Relaxed surfaces of Sc3InO6 (Ia-3)

Miller indices refer to the conventional cell with roughly a = 9.9 Å. A slab's termination, or an adsorbate's site, needn't be the most stable one. Unless it was free, the lattice is the bulk crystal's, which may come from another functional.

A (111) slab (16 In, 96 O and 48 Sc atoms), relaxed in r2SCAN:
160
Lattice="14.0309 0 0 7.0155 12.1511 0 0 0 25.5296" pbc="T T F"
O 5.291 3.014 7.492
O 8.775 3.075 7.492
O 6.98 6.062 7.492
O 7.248 0.045 7.843
O 3.43 5.852 7.843
O 10.368 6.254 7.843
O 14.203 6.194 7.905
O 12.293 8.905 7.905
O 15.596 9.204 7.905
O 10.284 0.006 7.957
O 1.879 3.242 7.957
O 8.884 8.903 7.957
In 7.015 4.05 8.189
Sc 12.246 6.86 8.295
Sc 15.998 7.175 8.295
Sc 13.849 10.267 8.295
Sc 5.607 1.215 8.414
Sc 10.176 4.248 8.414
Sc 5.264 6.688 8.414
Sc 8.781 1.292 8.52
Sc 3.744 3.901 8.52
In 14.148 4.146 8.517
Sc 8.522 6.958 8.52
In 10.548 9.977 8.517
In 17.397 10.18 8.517
Sc 11.981 0.831 8.822
Sc 1.744 1.36 8.822
Sc 7.321 9.961 8.822
O 13.71 1.927 8.851
O 19.538 10.91 8.851
O 8.845 11.465 8.851
O 12.167 4.748 9.088
O 17.867 8.163 9.088
O 12.06 11.392 9.088
O 3.735 1.758 9.236
O 10.64 2.356 9.236
O 6.671 8.037 9.236
O 6.983 2.176 9.501
O 5.408 5.015 9.501
O 8.655 4.96 9.501
O 15.654 7.057 10.302
O 12.316 7.216 10.302
O 14.123 10.028 10.302
O 8.906 0.715 10.696
O 3.181 4.081 10.696
O 14.363 4.103 10.669
O 8.959 7.356 10.696
O 10.403 9.812 10.669
O 17.327 10.387 10.669
O 12.228 0.722 10.85
O 1.527 1.2 10.85
O 7.291 10.229 10.85
Sc 12.514 5.185 11.124
Sc 17.314 8.245 11.124
Sc 12.265 10.872 11.124
Sc 13.752 2.179 11.173
Sc 19.298 10.82 11.173
Sc 9.042 11.303 11.173
In 10.479 2.021 11.349
In 3.526 2.065 11.349
In 7.041 8.065 11.349
In 14.031 8.101 11.323
Sc 7.284 1.916 11.504
Sc 5.033 4.885 11.504
Sc 15.826 5.327 11.52
Sc 8.73 5.35 11.504
Sc 10.731 7.933 11.52
Sc 15.535 11.042 11.52
O 5.465 2.859 11.836
O 8.823 3.303 11.836
O 6.759 5.989 11.836
O 12.124 3.314 11.97
O 10.763 5.821 12.031
O 17.639 6.41 12.031
O 19.13 8.842 11.97
O 10.839 12.146 11.97
O 13.691 12.071 12.031
O 13.951 6.185 12.347
O 15.73 8.989 12.347
O 12.412 9.128 12.347
O 14.111 1.915 13.183
O 8.634 11.124 13.183
O 19.348 11.263 13.183
O 10.422 1.691 13.499
O 3.268 2.28 13.499
O 7.356 8.181 13.499
O 15.938 4.787 13.56
O 10.207 8.106 13.56
O 15.947 11.41 13.56
O 7.272 2.112 13.694
O 5.208 4.798 13.694
O 8.566 5.242 13.694
Sc 3.3 0.168 14.009
Sc 5.301 2.751 14.026
Sc 12.236 2.774 14.009
Sc 8.998 3.216 14.026
Sc 6.747 6.185 14.026
Sc 5.511 9.21 14.009
In 0 0 14.206
In 6.99 0.036 14.18
In 10.505 6.036 14.18
In 3.552 6.08 14.18
Sc 15.548 2.915 14.406
Sc 14.31 5.921 14.357
Sc 12.004 8.949 14.357
Sc 8.782 9.38 14.406
Sc 15.779 9.432 14.357
Sc 17.763 12.007 14.406
O 12.504 6.901 14.68
O 15.834 7.378 14.68
O 13.755 10.023 14.68
O 5.072 0.745 14.834
O 10.85 4.02 14.834
O 5.125 7.386 14.834
O 13.699 3.998 14.861
O 17.75 9.865 14.861
O 10.643 10.44 14.861
O 1.715 0.884 15.228
O 12.407 1.043 15.228
O 6.924 10.224 15.228
O 5.376 3.141 16.029
O 8.623 3.085 16.029
O 7.048 5.925 16.029
O 7.36 0.064 16.294
O 3.39 5.745 16.294
O 10.296 6.342 16.294
O 15.895 3.353 16.442
O 8.987 8.86 16.442
O 17.211 12.089 16.442
O 14.352 6.174 16.678
Sc 12.287 6.741 16.708
Sc 16.081 7.27 16.708
O 12.202 8.787 16.678
O 15.539 9.342 16.678
Sc 13.725 10.291 16.708
Sc 5.509 1.142 17.01
In 13.914 3.955 17.013
Sc 10.287 4.2 17.01
Sc 5.25 6.809 17.01
In 17.68 10.072 17.013
In 10.499 10.275 17.013
Sc 8.767 1.412 17.116
Sc 3.855 3.853 17.116
Sc 8.424 6.886 17.116
Sc 12.064 0.925 17.235
Sc 1.785 1.241 17.235
Sc 7.198 9.985 17.235
In 7.015 4.05 17.34
O 13.859 1.907 17.625
O 12.152 4.859 17.572
O 17.778 8.095 17.572
O 19.481 11.048 17.625
O 8.753 11.347 17.625
O 12.163 11.349 17.572
O 3.663 1.846 17.687
O 10.601 2.249 17.687
O 6.783 8.056 17.687
O 7.051 2.039 18.037
O 5.256 5.026 18.037
O 8.74 5.087 18.037
